Relaxed structures from a DFT study of Zr(NMe2)4 adsorbed on bare bixbyite Y2O3(111)

They can include metastable forms and reference structures, such as a clean host or a free molecule. Learned potentials proposed many of the starting structures, and made any amorphous part.

A slab (C8H24N4O72Y48Zr), relaxed in r2SCAN+rVV10 with the first 40 atoms held:
157
Lattice="14.9658 0 0 -7.4829 12.9608 0 0 0 32" pbc="T T F"
O -0.028 6.558 5
O -1.793 9.699 5
O 1.81 9.658 5.001
O 3.585 6.307 5.317
O -3.818 6.697 5.316
O 0.222 12.912 5.317
O 9.199 3.11 5.449
O 7.665 6.412 5.45
O 10.955 0.029 5.457
O 5.573 3.434 5.451
O 2.027 3.454 5.459
O 9.457 9.473 5.458
Y 7.277 2.026 5.811
Y 9.565 5.29 5.811
Y 5.596 5.64 5.811
Y -0.003 8.639 5.75
Y -1.866 5.791 5.893
Y 3.393 8.45 5.894
Y -1.538 11.675 5.894
Y 11.103 2.109 6.04
Y 3.754 2.286 6.041
Y 1.62 5.535 6.039
Y 7.582 8.562 6.041
Y -3.504 8.785 6.039
Y 1.873 11.597 6.039
Y 0.318 2.337 6.259
Y -5.621 11.512 6.259
Y 5.294 12.068 6.259
O 1.976 0.774 6.368
O 13.301 1.325 6.368
O 7.161 10.857 6.368
O 5.379 0.816 6.641
O 11.563 4.25 6.64
O 5.496 7.889 6.642
O -0.355 4.382 6.806
O 3.86 10.463 6.805
O -3.515 11.072 6.805
O -1.696 7.598 7.076
O 1.743 7.694 7.076
O -0.058 10.624 7.076
O 7.558 2.285 7.972
O 5.684 5.274 7.978
O 9.216 5.398 7.976
O 11.002 1.9 8.214
O 3.623 2.489 8.213
O 7.818 8.579 8.213
O 0.289 2.117 8.442
O 2.009 5.139 8.364
O -4.046 8.653 8.351
O -5.817 11.653 8.443
O 2.04 12.14 8.358
O 5.501 12.149 8.443
Y 2.133 0.884 8.839
Y 5.578 1.337 8.806
Y 13.136 1.41 8.84
Y 11.019 4.159 8.807
Y 5.849 7.445 8.812
Y 7.165 10.664 8.829
Y 0.006 4.335 9.027
Y 7.487 4.315 9.012
Y -3.754 10.796 9.012
Y 3.721 10.786 9.017
Y 9.112 1.181 9.22
Y 3.95 4.487 9.215
Y 1.845 7.257 9.218
Y 9.393 7.299 9.211
Y -2.127 7.76 9.201
Y 0.29 10.938 9.193
O -0.27 6.544 9.626
O 1.956 9.468 9.581
O -1.712 9.949 9.58
O -2.006 3.508 9.685
O 5.44 9.449 9.707
O -3.446 12.943 9.675
O 7.145 0.087 9.82
O 11.341 6.154 9.813
O 3.968 6.752 9.834
O 5.758 3.229 10.041
O 7.433 6.361 10.03
O 9.287 3.361 10.058
O 13.214 0.931 10.969
O 1.69 1.049 10.969
O 7.515 10.944 10.973
O 0.365 4.267 11.246
O -3.996 10.524 11.227
O 3.657 11.076 11.259
O 9.488 0.725 11.381
O 3.41 4.376 11.383
O 9.582 7.823 11.395
O 0.258 10.758 11.55
O 1.695 7.379 11.729
O -1.982 7.863 11.659
Y -0.296 6.316 11.818
Y 2.102 9.627 11.83
Y -1.885 10.088 11.761
Y 7.39 0.059 11.997
Y -1.619 3.101 11.995
Y 11.227 6.352 11.983
Y 5.624 10.007 11.98
Y -3.986 12.816 11.987
Y 3.854 6.422 12.061
Y 9.013 9.915 12.15
Y 11.56 0.169 12.164
Y 1.868 2.865 12.175
Y 9.382 2.986 12.222
Y 5.422 3.321 12.2
Y 7.719 6.593 12.19
Y 0.01 0.008 12.275
O 5.823 5.501 12.463
O 7.317 2.214 12.582
O -2.023 5.182 12.572
O 9.412 5.193 12.581
O -1.984 12.128 12.561
O 3.825 1.934 12.708
O 11.388 2.31 12.731
O 7.218 8.661 12.738
O 0.022 2.076 13.044
O 3.921 8.616 12.997
O -5.699 11.889 13.034
O 5.706 11.903 13.03
H -0.199 8.013 13.756
H 1.591 5.217 14.054
H 2.479 12.328 14.08
N 1.926 10.277 14.22
H 3.861 11.183 14.2
H 2.934 4.053 14.34
H 0.323 11.653 14.438
N 3.458 6.101 14.497
H -0.156 9.96 14.456
C 2.836 11.367 14.535
C 2.496 5.026 14.648
H -0.454 6.424 14.562
C -0.195 7.492 14.724
Zr 2.976 8.294 14.786
C 0.634 10.642 14.767
H 5.098 4.809 14.952
H 5.432 6.523 15.126
H 5.845 8.944 15.057
C 4.655 5.768 15.268
H -1.048 7.906 15.29
N 1.061 7.676 15.377
H 2.884 11.585 15.614
H 2.163 4.871 15.683
H 0.625 10.672 15.868
C 5.545 9.254 16.064
H 5.759 10.328 16.153
H 4.444 5.689 16.346
N 4.143 8.965 16.314
H 0.666 6.089 16.736
C 1.05 7.119 16.715
H 6.193 8.722 16.776
H 2.065 7.084 17.133
H 0.433 7.711 17.409
C 3.733 9.361 17.643
H 2.657 9.226 17.779
H 3.958 10.421 17.828
H 4.248 8.778 18.421

A slab (C8H24N4O72Y48Zr), relaxed in r2SCAN+rVV10 with the first 40 atoms held:
157
Lattice="14.9658 0 0 -7.4829 12.9608 0 0 0 32" pbc="T T F"
O -0.028 6.558 5
O -1.793 9.699 5
O 1.81 9.658 5.001
O 3.585 6.307 5.317
O -3.818 6.697 5.316
O 0.222 12.912 5.317
O 9.199 3.11 5.449
O 7.665 6.412 5.45
O 10.955 0.029 5.457
O 5.573 3.434 5.451
O 2.027 3.454 5.459
O 9.457 9.473 5.458
Y 7.277 2.026 5.811
Y 9.565 5.29 5.811
Y 5.596 5.64 5.811
Y -0.003 8.639 5.75
Y -1.866 5.791 5.893
Y 3.393 8.45 5.894
Y -1.538 11.675 5.894
Y 11.103 2.109 6.04
Y 3.754 2.286 6.041
Y 1.62 5.535 6.039
Y 7.582 8.562 6.041
Y -3.504 8.785 6.039
Y 1.873 11.597 6.039
Y 0.318 2.337 6.259
Y -5.621 11.512 6.259
Y 5.294 12.068 6.259
O 1.976 0.774 6.368
O 13.301 1.325 6.368
O 7.161 10.857 6.368
O 5.379 0.816 6.641
O 11.563 4.25 6.64
O 5.496 7.889 6.642
O -0.355 4.382 6.806
O 3.86 10.463 6.805
O -3.515 11.072 6.805
O -1.696 7.598 7.076
O 1.743 7.694 7.076
O -0.058 10.624 7.076
O 7.555 2.288 7.974
O 5.685 5.272 7.977
O 9.214 5.401 7.978
O 11.001 1.902 8.214
O 3.624 2.486 8.214
O 7.818 8.575 8.216
O 0.29 2.109 8.441
O 2.006 5.131 8.36
O -4.046 8.654 8.357
O -5.808 11.649 8.443
O 2.04 12.144 8.357
O 5.503 12.152 8.442
Y 2.135 0.878 8.838
Y 5.576 1.344 8.808
Y 13.136 1.409 8.837
Y 11.019 4.161 8.809
Y 5.844 7.448 8.813
Y 7.166 10.666 8.83
Y 0.004 4.327 9.02
Y 7.484 4.317 9.012
Y -3.741 10.798 9.014
Y 3.724 10.787 9.021
Y 9.111 1.185 9.218
Y 3.947 4.487 9.217
Y 1.837 7.251 9.213
Y 9.39 7.298 9.217
Y -2.129 7.76 9.2
Y 0.303 10.936 9.197
O -0.292 6.523 9.607
O 1.962 9.467 9.571
O -1.696 9.945 9.589
O -2.009 3.504 9.686
O 5.445 9.455 9.701
O -3.44 12.945 9.681
O 7.142 0.086 9.816
O 11.343 6.154 9.821
O 3.964 6.74 9.82
O 7.417 6.354 10.048
O 5.758 3.239 10.056
O 9.287 3.366 10.057
O 13.215 0.932 10.967
O 1.69 1.035 10.97
O 7.521 10.969 10.968
O 0.363 4.253 11.236
O -3.973 10.529 11.231
O 3.644 11.092 11.257
O 9.476 0.74 11.384
O 3.406 4.369 11.39
O 9.59 7.819 11.392
O 1.671 7.368 11.619
O 0.29 10.769 11.585
O -1.965 7.864 11.682
Y -0.295 6.303 11.791
Y 2.13 9.572 11.825
Y -1.86 10.087 11.771
Y 7.382 0.077 11.984
Y -1.621 3.101 11.997
Y 11.225 6.354 11.991
Y 3.816 6.451 12.047
Y 5.624 10.005 11.989
Y -3.98 12.81 11.998
Y 11.558 0.176 12.145
Y 9.024 9.92 12.128
Y 1.866 2.845 12.156
Y 9.376 2.994 12.222
Y 5.406 3.34 12.221
Y 7.701 6.598 12.204
Y 0.001 0 12.283
O 7.308 2.228 12.587
O -2.018 5.182 12.577
O 9.403 5.201 12.586
O 5.782 5.526 12.578
O -1.974 12.125 12.585
O 3.821 1.933 12.721
O 11.382 2.316 12.729
O 7.254 8.678 12.706
O 3.989 8.6 12.803
O 0.024 2.073 13.043
O -5.699 11.888 13.039
O 5.674 11.921 13.049
H 1.24 5.304 13.892
H 2.11 12.041 14.04
H 1.064 7.045 14.222
N 1.944 9.928 14.302
H 0.003 10.777 14.327
H 3.653 11.194 14.305
N 3.043 6.325 14.42
C 1.604 6.139 14.531
H 0.059 9.029 14.601
C 2.59 11.202 14.595
H 3.333 4.246 14.777
C 0.581 9.971 14.808
Zr 3.506 8.467 14.904
H 4.768 5.249 14.986
H 7.107 8.046 15.044
C 3.689 5.227 15.14
H 5.683 7.033 15.203
H 6.884 10.516 15.376
H 1.283 5.891 15.549
N 5.338 9.089 15.5
C 6.181 7.922 15.623
H 2.531 11.475 15.659
H 0.538 10.139 15.893
H 5.319 11.156 15.859
C 5.98 10.296 15.961
H 3.48 5.261 16.219
H 0.73 7.836 16.49
H 6.429 7.694 16.671
N 2.758 8.3 16.888
H 6.275 10.209 17.018
C 1.422 7.944 17.326
H 4.594 8.756 17.816
H 1.414 6.996 17.887
H 1.002 8.707 18.002
C 3.574 8.484 18.078
H 3.607 7.567 18.688
H 3.165 9.275 18.727

A slab (C8H24N4O72Y48Zr), relaxed in r2SCAN+rVV10 with the first 40 atoms held:
157
Lattice="14.9658 0 0 -7.4829 12.9608 0 0 0 32" pbc="T T F"
O -0.028 6.558 5
O -1.793 9.699 5
O 1.81 9.658 5.001
O 3.585 6.307 5.317
O -3.818 6.697 5.316
O 0.222 12.912 5.317
O 9.199 3.11 5.449
O 7.665 6.412 5.45
O 10.955 0.029 5.457
O 5.573 3.434 5.451
O 2.027 3.454 5.459
O 9.457 9.473 5.458
Y 7.277 2.026 5.811
Y 9.565 5.29 5.811
Y 5.596 5.64 5.811
Y -0.003 8.639 5.75
Y -1.866 5.791 5.893
Y 3.393 8.45 5.894
Y -1.538 11.675 5.894
Y 11.103 2.109 6.04
Y 3.754 2.286 6.041
Y 1.62 5.535 6.039
Y 7.582 8.562 6.041
Y -3.504 8.785 6.039
Y 1.873 11.597 6.039
Y 0.318 2.337 6.259
Y -5.621 11.512 6.259
Y 5.294 12.068 6.259
O 1.976 0.774 6.368
O 13.301 1.325 6.368
O 7.161 10.857 6.368
O 5.379 0.816 6.641
O 11.563 4.25 6.64
O 5.496 7.889 6.642
O -0.355 4.382 6.806
O 3.86 10.463 6.805
O -3.515 11.072 6.805
O -1.696 7.598 7.076
O 1.743 7.694 7.076
O -0.058 10.624 7.076
O 7.553 2.289 7.973
O 5.681 5.274 7.979
O 9.213 5.402 7.978
O 11 1.901 8.212
O 3.623 2.488 8.215
O 7.818 8.575 8.216
O 0.291 2.111 8.44
O 2.009 5.135 8.362
O -4.046 8.653 8.357
O -5.809 11.647 8.442
O 2.04 12.142 8.357
O 5.502 12.151 8.442
Y 2.135 0.877 8.834
Y 5.575 1.344 8.808
Y 13.136 1.41 8.835
Y 11.018 4.161 8.808
Y 5.848 7.446 8.814
Y 7.166 10.665 8.827
Y 0.004 4.33 9.018
Y 7.484 4.318 9.014
Y -3.742 10.796 9.015
Y 3.72 10.786 9.019
Y 9.109 1.185 9.214
Y 3.947 4.489 9.222
Y 1.84 7.256 9.217
Y 9.391 7.297 9.22
Y -2.128 7.76 9.201
Y 0.302 10.934 9.199
O -0.285 6.529 9.609
O 1.962 9.467 9.581
O -1.696 9.944 9.591
O -2.009 3.505 9.682
O 5.441 9.452 9.7
O -3.441 12.943 9.678
O 7.141 0.085 9.814
O 11.344 6.153 9.821
O 3.968 6.746 9.835
O 7.42 6.354 10.047
O 5.755 3.238 10.055
O 9.285 3.365 10.055
O 13.211 0.931 10.963
O 1.688 1.029 10.964
O 7.517 10.961 10.966
O 0.361 4.248 11.225
O -3.975 10.524 11.232
O 3.644 11.08 11.259
O 9.477 0.739 11.375
O 3.403 4.378 11.398
O 9.593 7.818 11.396
O 1.681 7.38 11.637
O 0.291 10.767 11.585
O -1.962 7.861 11.679
Y -0.291 6.304 11.794
Y 2.127 9.581 11.843
Y -1.861 10.084 11.774
Y 7.383 0.076 11.985
Y -1.621 3.1 11.992
Y 11.228 6.352 11.992
Y 5.622 9.999 11.971
Y -3.981 12.806 11.994
Y 11.553 0.176 12.141
Y 1.863 2.841 12.148
Y 3.827 6.455 12.055
Y 9.02 9.914 12.133
Y 9.376 2.994 12.22
Y 5.407 3.338 12.219
Y 7.701 6.595 12.208
Y -7.482 12.959 12.276
O 7.309 2.227 12.584
O -2.011 5.181 12.575
O 9.408 5.197 12.584
O 5.785 5.521 12.556
O -1.974 12.124 12.579
O 3.819 1.932 12.713
O 11.382 2.313 12.726
O 7.242 8.67 12.693
O 3.986 8.604 12.906
O 0.023 2.071 13.037
O -5.702 11.886 13.033
O 5.672 11.917 13.032
H 1.353 5.156 13.48
H 1.912 12.045 13.847
H 0.873 6.658 14.316
N 1.892 9.96 14.325
H -0.122 10.63 14.257
H 3.488 11.35 14.323
C 1.561 5.802 14.36
N 2.946 6.239 14.414
C 2.407 11.305 14.521
H 3.706 4.25 14.598
H 0.093 8.897 14.599
C 0.511 9.893 14.783
H 5.629 10.482 14.808
Zr 3.318 8.346 14.931
C 3.763 5.235 15.098
H 4.812 5.537 15.094
H 1.261 5.212 15.232
H 6.992 9.462 15.263
H 2.241 11.686 15.54
C 6.004 9.815 15.591
N 5.103 8.714 15.858
H 0.408 10.089 15.858
H 3.441 5.075 16.136
H 6.147 10.433 16.491
N 2.28 8 16.737
H 6.521 7.446 16.779
H 1.553 6.045 16.974
C 5.554 7.929 16.989
H 2.934 9.999 17.007
H 4.831 7.15 17.237
C 1.576 6.999 17.495
C 2.398 9.204 17.541
H 0.534 7.289 17.709
H 1.418 9.613 17.835
H 5.695 8.556 17.883
H 2.056 6.825 18.472
H 2.962 9.019 18.468

The free adsorbate (C8H24N4Zr), relaxed in r2SCAN+rVV10:
37
C8H24N4Zr
Zr -0.028 0 -0.013
C 0.682 0.677 3.015
N 0.984 0.78 1.607
C 2.125 1.635 1.357
H 1.523 0.25 3.582
H 0.46 1.66 3.459
H -0.189 0.037 3.177
H 1.971 2.653 1.748
H 2.315 1.723 0.282
H 3.041 1.242 1.824
C 0.415 -2.546 -1.609
N 1.081 -1.544 -0.803
C 2.474 -1.86 -0.588
H 0.467 -3.546 -1.15
H -0.644 -2.298 -1.738
H 0.86 -2.625 -2.612
H 2.95 -1.097 0.032
H 3.028 -1.92 -1.537
H 2.6 -2.829 -0.08
C -1.854 -1.834 1.41
N -1.89 -0.667 0.553
C -3.234 -0.271 0.213
H -0.817 -2.129 1.621
H -2.348 -2.703 0.949
H -2.342 -1.651 2.38
H -3.219 0.603 -0.441
H -3.776 -1.073 -0.312
H -3.824 -0.016 1.106
C -0.844 2.649 -0.984
N -0.212 1.438 -1.467
C 0.236 1.553 -2.832
H -1.15 2.536 0.065
H -0.17 3.518 -1.032
H -1.749 2.9 -1.558
H 0.966 2.368 -2.956
H 0.711 0.624 -3.153
H -0.598 1.764 -3.518
